Relaxed structures from a DFT study of Ti on Cu's site at the 1/2⟨110⟩ 60° dislocation in Cu (Fm-3m)

They can include metastable forms and reference structures, such as a clean host or a free molecule. Learned potentials proposed many of the starting structures, and made any amorphous part.

The defect in the dipole's cell (Cu629Ti), relaxed in PBEsol with the first 426 atoms held:
630
Lattice="38.3183 0 -0.6299 1.134 24.7042 0.6525 0 0 7.559" pbc="T T T"
Cu 18.339 0.992 -0.262
Cu 37.302 9.267 -0.253
Cu 22.832 0.849 -0.23
Cu 27.319 0.823 -0.156
Cu 19.851 2.97 -0.183
Cu 34.447 11.239 -0.177
Cu 31.819 0.883 -0.057
Cu 24.316 2.868 -0.147
Cu 28.772 2.868 -0.083
Cu 25.798 4.902 -0.086
Cu 21.376 4.965 -0.121
Cu 16.905 5.121 -0.135
Cu 22.924 6.986 -0.073
Cu 27.272 6.958 -0.053
Cu 31.613 7.018 -0.056
Cu 18.603 7.118 -0.092
Cu 35.933 7.139 -0.117
Cu 33.022 9.123 -0.106
Cu 30.176 11.139 -0.064
Cu 31.607 13.244 -0.091
Cu 33.232 2.956 -0.027
Cu 37.722 3.107 0.033
Cu 30.205 4.933 -0.049
Cu 34.618 5.036 -0.019
Cu 24.434 9.028 -0.037
Cu 28.729 9.04 -0.048
Cu 20.152 9.137 -0.045
Cu 25.911 11.092 -0.016
Cu 21.645 11.161 -0.004
Cu 23.115 13.19 0.03
Cu 27.36 13.18 -0.005
Cu 28.777 15.287 0.007
Cu 30.151 17.4 0.036
Cu 24.568 15.238 0.063
Cu 20.353 15.375 0.083
Cu 25.974 17.339 0.115
Cu 21.868 17.389 0.132
Cu 24.024 19.441 0.17
Cu 28.649 19.459 0.201
Cu 1.882 7.311 0.271
Cu 25.514 21.459 0.269
Cu 22.476 23.546 0.329
Cu 30.078 21.494 0.379
Cu 26.986 23.493 0.387
Cu 31.522 23.528 0.525
Cu 0.779 5.183 0.729
Cu 3.948 3.23 0.837
Cu 20.588 0.906 1.011
Cu 16.083 1.089 0.986
Cu 11.574 1.232 0.953
Cu 8.514 3.272 1.002
Cu 5.376 5.264 1.049
Cu 25.073 0.823 1.06
Cu 22.087 2.905 1.091
Cu 26.544 2.857 1.143
Cu 17.604 3.058 1.067
Cu 13.071 3.241 1.051
Cu 19.151 5.034 1.129
Cu 14.624 5.216 1.125
Cu 9.965 5.306 1.124
Cu 38.073 7.225 1.056
Cu 35.164 9.186 1.094
Cu 33.741 13.292 1.095
Cu 29.57 0.842 1.157
Cu 34.068 0.947 1.237
Cu 31.001 2.902 1.207
Cu 23.59 4.921 1.154
Cu 28.002 4.907 1.194
Cu 32.408 4.977 1.225
Cu 20.756 7.04 1.176
Cu 25.098 6.959 1.198
Cu 29.444 6.98 1.209
Cu 33.777 7.071 1.185
Cu 16.478 7.215 1.163
Cu 8.213 7.37 1.197
Cu 12.332 7.409 1.169
Cu 26.582 9.021 1.222
Cu 22.288 9.067 1.22
Cu 30.876 9.075 1.191
Cu 18.027 9.23 1.212
Cu 13.807 9.441 1.219
Cu 28.043 11.108 1.226
Cu 32.311 11.181 1.15
Cu 29.481 13.21 1.22
Cu 30.89 15.311 1.211
Cu 32.265 17.403 1.168
Cu 35.471 3.026 1.258
Cu 36.843 5.107 1.274
Cu 23.778 11.107 1.253
Cu 19.519 11.247 1.256
Cu 15.279 11.455 1.26
Cu 25.239 13.164 1.277
Cu 20.992 13.262 1.296
Cu 16.753 13.47 1.3
Cu 22.46 15.28 1.336
Cu 26.672 15.254 1.301
Cu 18.243 15.485 1.344
Cu 4.005 7.338 1.35
Cu 23.921 17.324 1.386
Cu 28.05 17.378 1.352
Cu 19.789 17.499 1.393
Cu 15.524 17.684 1.382
Cu 26.353 19.438 1.435
Cu 21.692 19.502 1.432
Cu 17.148 19.687 1.429
Cu 30.935 19.482 1.532
Cu 23.237 21.484 1.509
Cu 18.7 21.659 1.49
Cu 14.21 21.822 1.469
Cu 15.713 23.815 1.548
Cu 27.796 21.473 1.567
Cu 24.729 23.501 1.611
Cu 20.22 23.628 1.573
Cu 32.362 21.517 1.75
Cu 29.252 23.505 1.707
Cu 33.785 23.576 1.852
Cu 1.669 3.186 1.986
Cu 13.827 1.177 2.232
Cu 6.231 3.251 2.2
Cu 3.078 5.236 2.17
Cu 22.832 0.849 2.29
Cu 18.339 0.992 2.257
Cu 19.851 2.97 2.336
Cu 15.343 3.156 2.32
Cu 10.794 3.279 2.294
Cu 37.302 9.267 2.267
Cu 34.447 11.239 2.343
Cu 27.319 0.823 2.363
Cu 24.316 2.868 2.373
Cu 28.772 2.868 2.437
Cu 25.798 4.902 2.434
Cu 21.376 4.965 2.399
Cu 16.905 5.121 2.384
Cu 7.662 5.286 2.365
Cu 12.299 5.29 2.387
Cu 22.924 6.986 2.447
Cu 18.603 7.118 2.427
Cu 35.933 7.139 2.403
Cu 14.389 7.326 2.424
Cu 10.282 7.41 2.438
Cu 33.022 9.123 2.414
Cu 31.607 13.244 2.429
Cu 33.018 15.344 2.383
Cu 31.819 0.883 2.463
Cu 33.232 2.956 2.492
Cu 30.205 4.933 2.47
Cu 34.618 5.036 2.501
Cu 27.272 6.958 2.466
Cu 31.613 7.018 2.463
Cu 6.117 7.343 2.503
Cu 24.434 9.028 2.483
Cu 28.729 9.04 2.472
Cu 20.152 9.137 2.475
Cu 15.915 9.339 2.473
Cu 11.7 9.499 2.49
Cu 25.911 11.092 2.504
Cu 30.176 11.139 2.456
Cu 21.645 11.161 2.515
Cu 17.398 11.351 2.517
Cu 13.156 11.537 2.525
Cu 23.115 13.19 2.549
Cu 27.36 13.18 2.514
Cu 28.777 15.287 2.526
Cu 37.722 3.107 2.552
Cu 18.872 13.364 2.558
Cu 14.627 13.561 2.56
Cu 24.568 15.238 2.583
Cu 20.353 15.375 2.603
Cu 16.121 15.583 2.602
Cu 25.974 17.339 2.635
Cu 30.151 17.4 2.555
Cu 21.868 17.389 2.652
Cu 17.672 17.601 2.65
Cu 24.025 19.441 2.689
Cu 28.649 19.459 2.72
Cu 19.401 19.596 2.692
Cu 14.919 19.76 2.68
Cu 16.449 21.751 2.742
Cu 1.882 7.311 2.79
Cu 25.514 21.459 2.788
Cu 20.964 21.561 2.758
Cu 22.476 23.546 2.849
Cu 17.964 23.725 2.821
Cu 13.468 23.881 2.791
Cu 30.078 21.494 2.898
Cu 26.986 23.493 2.907
Cu 31.522 23.528 3.045
Cu 0.779 5.183 3.249
Cu 3.948 3.23 3.357
Cu 20.588 0.906 3.531
Cu 16.083 1.089 3.505
Cu 11.574 1.232 3.472
Cu 8.514 3.272 3.521
Cu 25.073 0.823 3.579
Cu 22.087 2.905 3.61
Cu 17.604 3.058 3.587
Cu 13.071 3.241 3.571
Cu 19.151 5.034 3.649
Cu 14.624 5.216 3.644
Cu 5.376 5.264 3.569
Cu 9.965 5.306 3.644
Cu 38.073 7.225 3.576
Cu 35.164 9.186 3.614
Cu 33.741 13.292 3.615
Cu 29.57 0.842 3.676
Cu 26.544 2.857 3.662
Cu 31.001 2.902 3.727
Cu 23.59 4.921 3.674
Cu 28.002 4.907 3.713
Cu 32.408 4.977 3.744
Cu 20.756 7.04 3.696
Cu 25.098 6.959 3.718
Cu 29.444 6.98 3.729
Cu 33.777 7.071 3.705
Cu 16.478 7.215 3.683
Cu 8.213 7.37 3.717
Cu 12.332 7.409 3.689
Cu 26.582 9.021 3.741
Cu 22.288 9.067 3.739
Cu 30.876 9.075 3.711
Cu 18.027 9.23 3.732
Cu 13.807 9.441 3.739
Cu 28.043 11.108 3.746
Cu 32.311 11.181 3.669
Cu 29.481 13.21 3.74
Cu 30.89 15.311 3.731
Cu 32.265 17.403 3.688
Cu 34.068 0.947 3.757
Cu 35.471 3.026 3.777
Cu 36.843 5.107 3.793
Cu 23.778 11.107 3.772
Cu 19.519 11.247 3.776
Cu 15.279 11.455 3.779
Cu 25.239 13.164 3.796
Cu 20.992 13.262 3.816
Cu 16.753 13.47 3.819
Cu 26.672 15.254 3.821
Cu 4.005 7.338 3.87
Cu 22.46 15.28 3.855
Cu 18.243 15.485 3.864
Cu 23.921 17.324 3.905
Cu 28.05 17.378 3.872
Cu 19.789 17.499 3.913
Cu 15.524 17.684 3.902
Cu 17.148 19.687 3.948
Cu 26.353 19.438 3.955
Cu 21.692 19.502 3.951
Cu 23.237 21.484 4.028
Cu 18.7 21.659 4.01
Cu 14.21 21.822 3.989
Cu 30.935 19.482 4.052
Cu 27.796 21.473 4.087
Cu 24.729 23.501 4.13
Cu 20.22 23.628 4.093
Cu 15.713 23.815 4.068
Cu 29.252 23.505 4.226
Cu 32.362 21.517 4.27
Cu 33.785 23.576 4.372
Cu 1.669 3.186 4.505
Cu 6.231 3.251 4.719
Cu 3.078 5.236 4.69
Cu 22.832 0.849 4.81
Cu 18.339 0.992 4.777
Cu 13.827 1.177 4.751
Cu 15.343 3.156 4.84
Cu 10.794 3.279 4.814
Cu 37.302 9.267 4.786
Cu 27.319 0.823 4.883
Cu 24.316 2.868 4.892
Cu 19.851 2.97 4.856
Cu 21.376 4.965 4.919
Cu 16.905 5.121 4.904
Cu 7.662 5.286 4.885
Cu 12.299 5.29 4.907
Cu 18.603 7.118 4.947
Cu 35.933 7.139 4.922
Cu 14.389 7.326 4.943
Cu 33.022 9.123 4.934
Cu 34.447 11.239 4.862
Cu 31.607 13.244 4.948
Cu 33.018 15.344 4.902
Cu 31.819 0.883 4.982
Cu 28.772 2.868 4.956
Cu 33.232 2.956 5.012
Cu 25.798 4.902 4.953
Cu 30.205 4.933 4.99
Cu 34.618 5.036 5.02
Cu 22.924 6.986 4.966
Cu 27.272 6.958 4.986
Cu 31.613 7.018 4.983
Cu 6.117 7.343 5.022
Cu 10.282 7.41 4.958
Cu 24.434 9.028 5.003
Cu 28.729 9.04 4.992
Cu 20.152 9.137 4.994
Cu 15.915 9.339 4.992
Cu 11.7 9.499 5.01
Cu 25.911 11.092 5.023
Cu 30.176 11.139 4.975
Cu 21.645 11.161 5.035
Cu 17.398 11.351 5.037
Cu 13.156 11.537 5.045
Cu 27.36 13.18 5.034
Cu 28.777 15.287 5.046
Cu 37.722 3.107 5.072
Cu 23.115 13.19 5.069
Cu 18.872 13.364 5.078
Cu 14.627 13.561 5.08
Cu 24.568 15.238 5.102
Cu 20.353 15.375 5.122
Cu 16.121 15.583 5.122
Cu 30.151 17.4 5.075
Cu 25.974 17.339 5.155
Cu 21.868 17.389 5.172
Cu 17.672 17.601 5.17
Cu 24.024 19.441 5.209
Cu 28.649 19.459 5.24
Cu 19.401 19.596 5.211
Cu 14.919 19.76 5.199
Cu 1.882 7.311 5.31
Cu 25.514 21.459 5.308
Cu 20.964 21.561 5.278
Cu 16.449 21.751 5.262
Cu 17.964 23.725 5.341
Cu 13.468 23.881 5.311
Cu 30.078 21.494 5.418
Cu 22.476 23.546 5.368
Cu 26.986 23.493 5.427
Cu 31.522 23.528 5.564
Cu 0.779 5.183 5.768
Cu 3.948 3.23 5.877
Cu 16.083 1.089 6.025
Cu 11.574 1.232 5.992
Cu 8.514 3.272 6.041
Cu 25.073 0.823 6.099
Cu 20.588 0.906 6.05
Cu 22.087 2.905 6.13
Cu 17.604 3.058 6.107
Cu 13.071 3.241 6.09
Cu 5.376 5.264 6.088
Cu 38.073 7.225 6.096
Cu 35.164 9.186 6.133
Cu 33.741 13.292 6.134
Cu 29.57 0.842 6.196
Cu 26.544 2.857 6.182
Cu 31.001 2.902 6.247
Cu 23.59 4.921 6.194
Cu 28.002 4.907 6.233
Cu 19.151 5.034 6.168
Cu 14.624 5.216 6.164
Cu 9.965 5.306 6.164
Cu 20.756 7.04 6.215
Cu 25.098 6.959 6.237
Cu 29.444 6.98 6.249
Cu 33.777 7.071 6.224
Cu 16.478 7.215 6.202
Cu 8.213 7.37 6.236
Cu 12.332 7.409 6.209
Cu 30.876 9.075 6.231
Cu 32.311 11.181 6.189
Cu 32.265 17.403 6.207
Cu 34.068 0.947 6.277
Cu 35.471 3.026 6.297
Cu 32.408 4.977 6.264
Cu 36.843 5.107 6.313
Cu 26.582 9.021 6.261
Cu 22.288 9.067 6.259
Cu 18.027 9.23 6.251
Cu 13.807 9.441 6.258
Cu 23.778 11.107 6.292
Cu 28.043 11.108 6.265
Cu 19.519 11.247 6.296
Cu 15.279 11.455 6.299
Cu 25.239 13.164 6.316
Cu 29.481 13.21 6.259
Cu 20.992 13.262 6.335
Cu 16.753 13.47 6.339
Cu 26.672 15.254 6.34
Cu 30.89 15.311 6.251
Cu 4.005 7.338 6.389
Cu 22.46 15.28 6.375
Cu 18.243 15.485 6.384
Cu 23.921 17.324 6.425
Cu 28.05 17.378 6.392
Cu 19.789 17.499 6.433
Cu 15.524 17.684 6.422
Cu 26.353 19.438 6.475
Cu 21.692 19.502 6.471
Cu 17.148 19.687 6.468
Cu 23.237 21.484 6.548
Cu 18.7 21.659 6.53
Cu 14.21 21.822 6.509
Cu 30.935 19.482 6.572
Cu 27.796 21.473 6.606
Cu 24.729 23.501 6.65
Cu 20.22 23.628 6.614
Cu 15.713 23.815 6.588
Cu 29.252 23.505 6.746
Cu 32.362 21.517 6.789
Cu 33.785 23.576 6.892
Cu 1.669 3.186 7.025
Cu 6.231 3.251 7.239
Cu 3.078 5.236 7.209
Cu 13.827 1.177 7.271
Cu 10.794 3.279 7.334
Cu 15.343 3.156 7.359
Cu 7.662 5.286 7.405
Cu 12.299 5.29 7.426
Cu 33.018 15.344 7.422
Cu 6.117 7.343 7.542
Cu 14.389 7.326 7.463
Cu 10.282 7.41 7.478
Cu 15.915 9.339 7.512
Cu 11.7 9.499 7.53
Cu 17.398 11.351 7.556
Cu 13.156 11.537 7.565
Cu 18.872 13.364 7.599
Cu 14.627 13.561 7.599
Cu 16.121 15.583 7.641
Cu 17.672 17.601 7.689
Cu 19.401 19.596 7.732
Cu 14.919 19.76 7.72
Cu 20.964 21.561 7.798
Cu 16.449 21.751 7.781
Cu 13.468 23.881 7.83
Cu 17.964 23.725 7.86
Cu 36.319 1.028 0.006
Cu 33.237 19.515 0.436
Cu 34.637 21.572 0.59
Cu 36.043 23.651 0.636
Cu 2.517 1.182 0.719
Cu 37.767 19.653 0.666
Cu 39.143 21.736 0.676
Cu 36.513 17.537 0.843
Cu 7.054 1.239 0.867
Cu 38.009 13.445 0.907
Cu 36.582 11.315 0.997
Cu 35.152 15.406 1.004
Cu 9.596 9.492 1.249
Cu 5.381 9.43 1.329
Cu 6.793 11.53 1.326
Cu 11.032 11.575 1.277
Cu 8.232 13.635 1.326
Cu 12.497 13.624 1.303
Cu 5.417 15.637 1.339
Cu 9.7 15.719 1.335
Cu 13.988 15.658 1.338
Cu 2.464 17.686 1.344
Cu 6.879 17.768 1.328
Cu 3.867 19.806 1.316
Cu 2.23 23.815 1.326
Cu 2.534 11.459 1.441
Cu 3.966 13.558 1.392
Cu 1.101 15.568 1.446
Cu 11.193 17.778 1.361
Cu 8.301 19.841 1.366
Cu 12.707 19.812 1.407
Cu 5.295 21.858 1.356
Cu 9.756 21.884 1.421
Cu 6.732 23.907 1.413
Cu 1.12 9.351 1.523
Cu 11.227 23.914 1.505
Cu 0.258 1.11 1.93
Cu 35.522 19.576 1.856
Cu 36.897 21.654 1.904
Cu 38.296 23.737 1.926
Cu 38.651 17.619 2.029
Cu 4.785 1.22 2.053
Cu 9.322 1.253 2.181
Cu 38.712 11.389 2.163
Cu 37.284 15.491 2.157
Cu 34.388 17.446 2.241
Cu 35.876 13.362 2.262
Cu 36.319 1.028 2.526
Cu 7.492 9.459 2.54
Cu 4.666 11.496 2.634
Cu 8.913 11.563 2.556
Cu 6.101 13.594 2.611
Cu 10.362 13.649 2.57
Cu 7.547 15.708 2.601
Cu 11.847 15.704 2.594
Ti 4.673 17.732 2.608
Cu 13.361 17.743 2.632
Cu 9.027 17.787 2.611
Cu 1.673 19.721 2.58
Cu 6.111 19.849 2.611
Cu 10.502 19.839 2.648
Cu 3.06 21.812 2.589
Cu 7.542 21.898 2.649
Cu 4.481 23.877 2.624
Cu 3.256 9.404 2.669
Cu 1.818 13.499 2.717
Cu 3.238 15.599 2.651
Cu 11.982 21.867 2.71
Cu 8.992 23.93 2.725
Cu 33.236 19.514 2.956
Cu 34.636 21.572 3.11
Cu 2.518 1.182 3.238
Cu 37.767 19.653 3.183
Cu 39.142 21.737 3.193
Cu 36.042 23.65 3.155
Cu 7.054 1.239 3.387
Cu 38.01 13.446 3.428
Cu 36.513 17.537 3.361
Cu 36.583 11.314 3.518
Cu 35.152 15.406 3.524
Cu 5.38 9.43 3.849
Cu 9.597 9.492 3.769
Cu 6.793 11.53 3.846
Cu 11.032 11.574 3.796
Cu 8.232 13.635 3.843
Cu 12.496 13.624 3.822
Cu 2.231 23.816 3.846
Cu 3.964 13.557 3.915
Cu 5.412 15.638 3.895
Cu 9.7 15.719 3.852
Cu 13.989 15.658 3.858
Cu 2.47 17.684 3.9
Cu 6.88 17.767 3.887
Cu 11.193 17.778 3.88
Cu 3.867 19.807 3.872
Cu 8.3 19.842 3.889
Cu 12.707 19.813 3.926
Cu 5.296 21.859 3.877
Cu 9.755 21.885 3.943
Cu 6.734 23.907 3.934
Cu 1.12 9.35 4.044
Cu 2.533 11.458 3.963
Cu 1.103 15.568 3.967
Cu 11.227 23.915 4.025
Cu 0.256 1.115 4.446
Cu 35.524 19.575 4.376
Cu 36.895 21.655 4.423
Cu 38.296 23.737 4.446
Cu 4.785 1.22 4.572
Cu 38.639 17.62 4.559
Cu 9.318 1.248 4.701
Cu 38.717 11.397 4.682
Cu 37.287 15.493 4.676
Cu 35.876 13.362 4.782
Cu 34.383 17.446 4.757
Cu 36.319 1.029 5.046
Cu 7.493 9.454 5.057
Cu 8.913 11.563 5.075
Cu 6.107 13.581 5.139
Cu 10.365 13.647 5.089
Cu 7.559 15.698 5.123
Cu 11.847 15.705 5.113
Cu 4.671 17.731 5.147
Cu 13.366 17.744 5.148
Cu 9.041 17.784 5.141
Cu 1.66 19.728 5.102
Cu 6.082 19.811 5.127
Cu 3.052 21.822 5.119
Cu 4.481 23.874 5.143
Cu 3.256 9.404 5.189
Cu 4.667 11.498 5.154
Cu 1.829 13.52 5.237
Cu 3.257 15.634 5.169
Cu 10.499 19.838 5.168
Cu 7.521 21.873 5.17
Cu 11.981 21.867 5.23
Cu 8.981 23.919 5.245
Cu 33.237 19.515 5.476
Cu 34.635 21.572 5.629
Cu 37.764 19.654 5.704
Cu 39.139 21.738 5.714
Cu 36.041 23.652 5.675
Cu 2.519 1.18 5.758
Cu 7.054 1.239 5.907
Cu 38.011 13.446 5.947
Cu 36.496 17.538 5.881
Cu 36.582 11.313 6.037
Cu 35.153 15.407 6.043
Cu 9.596 9.491 6.289
Cu 11.033 11.573 6.316
Cu 12.497 13.623 6.342
Cu 5.38 9.431 6.369
Cu 6.798 11.513 6.365
Cu 3.966 13.57 6.433
Cu 8.236 13.633 6.364
Cu 5.41 15.662 6.396
Cu 9.703 15.717 6.373
Cu 13.99 15.658 6.377
Cu 2.489 17.689 6.402
Cu 6.854 17.761 6.387
Cu 11.211 17.778 6.4
Cu 3.871 19.784 6.374
Cu 8.289 19.834 6.408
Cu 12.706 19.812 6.446
Cu 5.292 21.849 6.396
Cu 2.222 23.831 6.365
Cu 2.533 11.461 6.482
Cu 1.11 15.573 6.485
Cu 9.752 21.883 6.462
Cu 6.732 23.904 6.453
Cu 11.226 23.913 6.545
Cu 1.119 9.351 6.563
Cu 35.523 19.577 6.896
Cu 36.895 21.655 6.944
Cu 0.257 1.115 6.972
Cu 38.296 23.737 6.966
Cu 4.784 1.219 7.091
Cu 38.634 17.621 7.057
Cu 9.318 1.248 7.219
Cu 38.716 11.397 7.201
Cu 37.286 15.493 7.195
Cu 35.875 13.362 7.301
Cu 34.385 17.446 7.283
Cu 7.493 9.453 7.582
Cu 8.913 11.563 7.595
Cu 6.109 13.582 7.639
Cu 10.365 13.647 7.61
Cu 7.56 15.698 7.637
Cu 11.847 15.705 7.633
Cu 4.668 17.729 7.63
Cu 9.041 17.783 7.64
Cu 1.66 19.728 7.616
Cu 3.052 21.823 7.618
Cu 3.255 9.404 7.708
Cu 4.666 11.499 7.672
Cu 3.257 15.635 7.693
Cu 13.366 17.744 7.674
Cu 6.081 19.81 7.652
Cu 10.5 19.838 7.687
Cu 7.521 21.873 7.687
Cu 11.982 21.867 7.75
Cu 4.481 23.874 7.664
Cu 1.829 13.52 7.755
Cu 8.981 23.918 7.764

The defect in the perfect supercell (Cu242Ti), relaxed in PBEsol with the first 39 atoms held:
243
Lattice="19.6389 0 1.2598 10.9105 18.5157 1.2598 0 0 7.559" pbc="T T T"
Cu 6.546 6.172 1.26
Cu 8.001 8.229 1.26
Cu 7.274 4.115 2.52
Cu 8.728 6.172 2.52
Cu 5.819 8.229 2.52
Cu 10.183 8.229 2.52
Cu 16.002 10.287 2.52
Cu 20.366 10.287 2.52
Cu 17.457 12.344 2.52
Cu 18.912 14.401 2.52
Cu 6.546 6.172 3.78
Cu 8.001 8.229 3.78
Cu 18.184 10.287 3.78
Cu 22.548 10.287 3.78
Cu 19.639 12.344 3.78
Cu 7.274 4.115 5.039
Cu 8.728 6.172 5.039
Cu 5.819 8.229 5.039
Cu 10.183 8.229 5.039
Cu 16.002 10.287 5.039
Cu 20.366 10.287 5.039
Cu 17.457 12.344 5.039
Cu 18.912 14.401 5.039
Cu 6.546 6.172 6.299
Cu 8.001 8.229 6.299
Cu 18.184 10.287 6.299
Cu 22.548 10.287 6.299
Cu 19.639 12.344 6.299
Cu 7.274 4.115 7.559
Cu 8.728 6.172 7.559
Cu 5.819 8.229 7.559
Cu 10.183 8.229 7.559
Cu 16.002 10.287 7.559
Cu 20.366 10.287 7.559
Cu 17.457 12.344 7.559
Cu 18.912 14.401 7.559
Cu 18.184 10.287 8.819
Cu 22.548 10.287 8.819
Cu 19.639 12.344 8.819
Cu 0.036 -0.001 0.02
Cu 2.209 0 1.27
Cu 6.551 0.001 1.255
Cu 10.905 0.001 1.26
Cu 15.24 -0.001 1.278
Cu 3.644 2.058 1.259
Cu 8.002 2.058 1.261
Cu 12.362 2.058 1.258
Cu 16.719 2.092 1.279
Cu 5.094 4.115 1.26
Cu 9.456 4.114 1.259
Cu 13.818 4.117 1.258
Cu 10.91 6.172 1.26
Cu 15.273 6.177 1.259
Cu 12.365 8.228 1.259
Cu 9.456 10.283 1.26
Cu 13.82 10.289 1.259
Cu 10.913 12.34 1.26
Cu 12.368 14.4 1.26
Cu 4.388 0 2.52
Cu 8.722 0.001 2.517
Cu 13.066 0.002 2.529
Cu 17.461 0 2.538
Cu 1.458 2.054 2.519
Cu 5.82 2.058 2.519
Cu 10.182 2.058 2.519
Cu 14.537 2.064 2.52
Cu 18.909 2.054 2.518
Cu 2.91 4.114 2.519
Cu 11.635 4.115 2.518
Cu 15.992 4.14 2.529
Cu 20.366 4.113 2.52
Cu 4.364 6.172 2.519
Cu 13.09 6.174 2.519
Cu 17.456 6.179 2.52
Cu 21.822 6.173 2.52
Cu 14.545 8.235 2.517
Cu 18.913 8.231 2.519
Cu 23.276 8.231 2.52
Cu 7.274 10.285 2.52
Cu 11.64 10.281 2.517
Cu 24.731 10.286 2.521
Cu 8.73 12.338 2.521
Cu 13.095 12.343 2.52
Cu 21.82 12.346 2.52
Cu 26.185 12.341 2.522
Cu 10.194 14.377 2.532
Cu 14.55 14.401 2.521
Cu 23.273 14.402 2.521
Cu 27.639 14.389 2.522
Cu 29.104 16.422 2.542
Cu 11.649 16.452 2.524
Cu 16.005 16.459 2.522
Cu 20.363 16.458 2.52
Cu 24.722 16.456 2.521
Cu 2.209 -0.001 3.77
Cu 6.553 0 3.783
Cu 10.887 0.001 3.779
Cu 15.261 0.006 3.777
Cu 3.641 2.058 3.78
Cu 8.001 2.058 3.779
Cu 12.36 2.059 3.779
Cu 16.719 2.068 3.779
Cu 5.094 4.114 3.779
Cu 9.454 4.116 3.779
Cu 13.815 4.119 3.778
Cu 18.181 4.116 3.779
Cu 10.909 6.172 3.779
Cu 15.267 6.193 3.779
Cu 19.64 6.173 3.78
Cu 12.365 8.23 3.779
Cu 16.729 8.233 3.78
Cu 21.095 8.23 3.78
Cu 9.456 10.283 3.779
Cu 13.82 10.286 3.78
Cu 10.919 12.323 3.78
Cu 15.276 12.344 3.78
Cu 24.003 12.346 3.78
Cu 12.371 14.397 3.781
Cu 16.732 14.4 3.78
Cu 21.092 14.402 3.78
Cu 25.46 14.405 3.781
Cu 13.825 16.457 3.781
Cu 18.185 16.458 3.781
Cu 22.544 16.458 3.779
Cu 26.915 16.463 3.78
Cu 10.925 18.51 3.782
Cu 0.035 0.001 5.022
Cu 4.37 0 5.039
Cu 8.724 0 5.044
Cu 13.066 0.001 5.029
Cu 17.454 0.001 5.022
Cu 1.464 2.06 5.038
Cu 5.823 2.058 5.039
Cu 10.181 2.058 5.037
Cu 14.536 2.064 5.036
Cu 18.91 2.053 5.04
Cu 2.913 4.115 5.038
Cu 11.636 4.115 5.038
Cu 15.992 4.14 5.027
Cu 20.365 4.111 5.038
Cu 4.365 6.171 5.039
Cu 13.09 6.173 5.039
Cu 17.456 6.178 5.039
Cu 21.821 6.17 5.039
Cu 14.545 8.235 5.042
Cu 18.912 8.231 5.039
Cu 23.275 8.228 5.039
Cu 7.273 10.285 5.04
Cu 11.64 10.281 5.042
Cu 24.729 10.286 5.039
Cu 8.73 12.337 5.039
Cu 13.095 12.342 5.04
Cu 21.821 12.345 5.04
Cu 26.185 12.343 5.039
Cu 10.193 14.376 5.03
Cu 14.551 14.401 5.041
Cu 23.275 14.402 5.04
Cu 27.643 14.4 5.04
Cu 29.105 16.448 5.041
Cu 11.649 16.452 5.039
Cu 16.004 16.458 5.04
Cu 20.365 16.459 5.04
Cu 24.727 16.462 5.04
Cu 2.194 0.002 6.3
Cu 6.545 0 6.301
Cu 10.907 0.001 6.298
Cu 15.24 0.002 6.28
Cu 3.645 2.059 6.299
Cu 8.003 2.058 6.298
Cu 12.361 2.058 6.299
Cu 16.721 2.094 6.277
Cu 5.093 4.114 6.299
Cu 9.456 4.114 6.298
Cu 13.818 4.117 6.299
Cu 18.185 4.128 6.297
Cu 10.909 6.171 6.298
Cu 15.273 6.176 6.299
Cu 19.64 6.176 6.298
Cu 12.365 8.227 6.3
Cu 16.729 8.234 6.3
Cu 21.094 8.231 6.298
Cu 9.456 10.282 6.3
Cu 13.82 10.288 6.3
Cu 10.913 12.339 6.3
Cu 15.275 12.344 6.3
Cu 24.003 12.344 6.299
Cu 12.368 14.4 6.301
Cu 16.73 14.402 6.3
Cu 21.092 14.402 6.299
Cu 25.459 14.404 6.299
Cu 13.824 16.458 6.302
Cu 18.183 16.458 6.298
Cu 22.541 16.458 6.3
Cu 26.915 16.462 6.302
Cu 29.106 16.424 7.541
Cu 4.369 0 7.56
Cu 8.73 0 7.557
Cu 13.081 -0.001 7.558
Ti 17.457 0 7.559
Cu 1.466 2.061 7.561
Cu 5.826 2.058 7.558
Cu 10.181 2.058 7.559
Cu 14.55 2.056 7.557
Cu 18.933 2.092 7.56
Cu 2.912 4.116 7.56
Cu 11.637 4.115 7.558
Cu 15.999 4.127 7.559
Cu 20.383 4.137 7.558
Cu 4.365 6.172 7.559
Cu 13.09 6.173 7.559
Cu 17.457 6.181 7.559
Cu 21.829 6.184 7.559
Cu 14.547 8.231 7.559
Cu 18.912 8.232 7.559
Cu 23.28 8.236 7.559
Cu 7.274 10.284 7.559
Cu 11.639 10.285 7.559
Cu 24.733 10.289 7.559
Cu 8.729 12.336 7.559
Cu 13.095 12.344 7.56
Cu 21.82 12.345 7.559
Cu 26.187 12.343 7.559
Cu 10.187 14.39 7.56
Cu 14.548 14.402 7.56
Cu 23.274 14.401 7.558
Cu 27.64 14.39 7.558
Cu 11.636 16.46 7.561
Cu 16.005 16.458 7.559
Cu 20.36 16.458 7.56
Cu 24.72 16.455 7.558
Cu 18.185 4.126 8.82
Cu 19.639 6.174 8.819
Cu 16.729 8.234 8.819
Cu 21.093 8.229 8.819
Cu 15.276 12.345 8.82
Cu 23.996 12.335 8.819
Cu 16.73 14.402 8.82
Cu 21.092 14.402 8.819
Cu 25.442 14.38 8.82
Cu 26.891 16.424 8.818
Cu 13.825 16.459 8.82
Cu 18.183 16.459 8.82
Cu 22.541 16.458 8.819
